Computed properties of Na2HgSnSe2S2 (C2)

Na2HgSnSe2S2 was modelled from Na2HgSnSe4 (I-4; itself a constructed crystal) by replacing 50% of the Se by S in an ordered pattern.

PBEsol: plane-wave DFT (our DFT code), gave the structure
HSE06: hybrid DFT (our DFT code), at the PBEsol geometry
SevenNet-0: machine-learned potential, relaxed for itself

Computing times, on virtual CPUs of a shared AMD EPYC server
Method | k-points | One run
PBEsol (our DFT code) | 6×6×6 | 94 s on 1 CPU
r2SCAN (our DFT code) | 6×6×6 | 96 s on 1 CPU
HSE06 (our DFT code) | 3×3×3 | 83 s on 1 CPU
DD-RSH-CAM (VASP) | 3×3×3 | not given
SevenNet-0 | n/a | under 1 s on 1 CPU
One run is the wall time to compute the 8-atom cell from scratch, at fixed geometry with those k-points, plus any analysis of its bands, orbitals and charges, which differs between methods. One run of DD-RSH-CAM (VASP) leaves out the run for its permittivity.

Spin-orbit coupling is left out of the properties listed below, though the crystal holds Hg. The formation energy's elemental references include the S8 molecule.

The crystal is monoclinic (C2). Its primitive cell in extended XYZ format, in Å:
8
Lattice="-3.2815 3.3446 5.2461 3.2815 -3.3446 5.2461 3.2276 3.2911 -5.2461" pbc="T T T"
Na 0 0 0.225
Na 3.255 -0.027 2.443
S 1.733 -1.378 6.548
S 1.494 4.669 1.301
Se 1.785 1.562 -1.334
Se 1.442 1.729 3.912
Sn -0.027 3.318 2.597
Hg 0 0 5.292

Property | PBEsol | HSE06 | SevenNet-0
Band gap (eV) | 1.27 | 2.26 | n/a
Formation energy (eV/atom) | −0.640 | n/a | −0.651
Volume per atom (Å³) | 28.32 | n/a | 29.90
Bulk modulus (GPa) | 25 | n/a | 27
Harmonic-mean electron mass (m_e) | 0.225 | n/a | n/a

In PBEsol the gap is direct; the valence edge is mainly Se p and S p. The hybrid DD-RSH-CAM in the program VASP disagrees on the band gap, giving 2.90 eV. Local-orbital rev-vdW-DF2 in the program CP2K has no result, as its relaxation didn't settle in 14 steps.

At 0 K, PBEsol finds no imaginary vibration at the zone centre.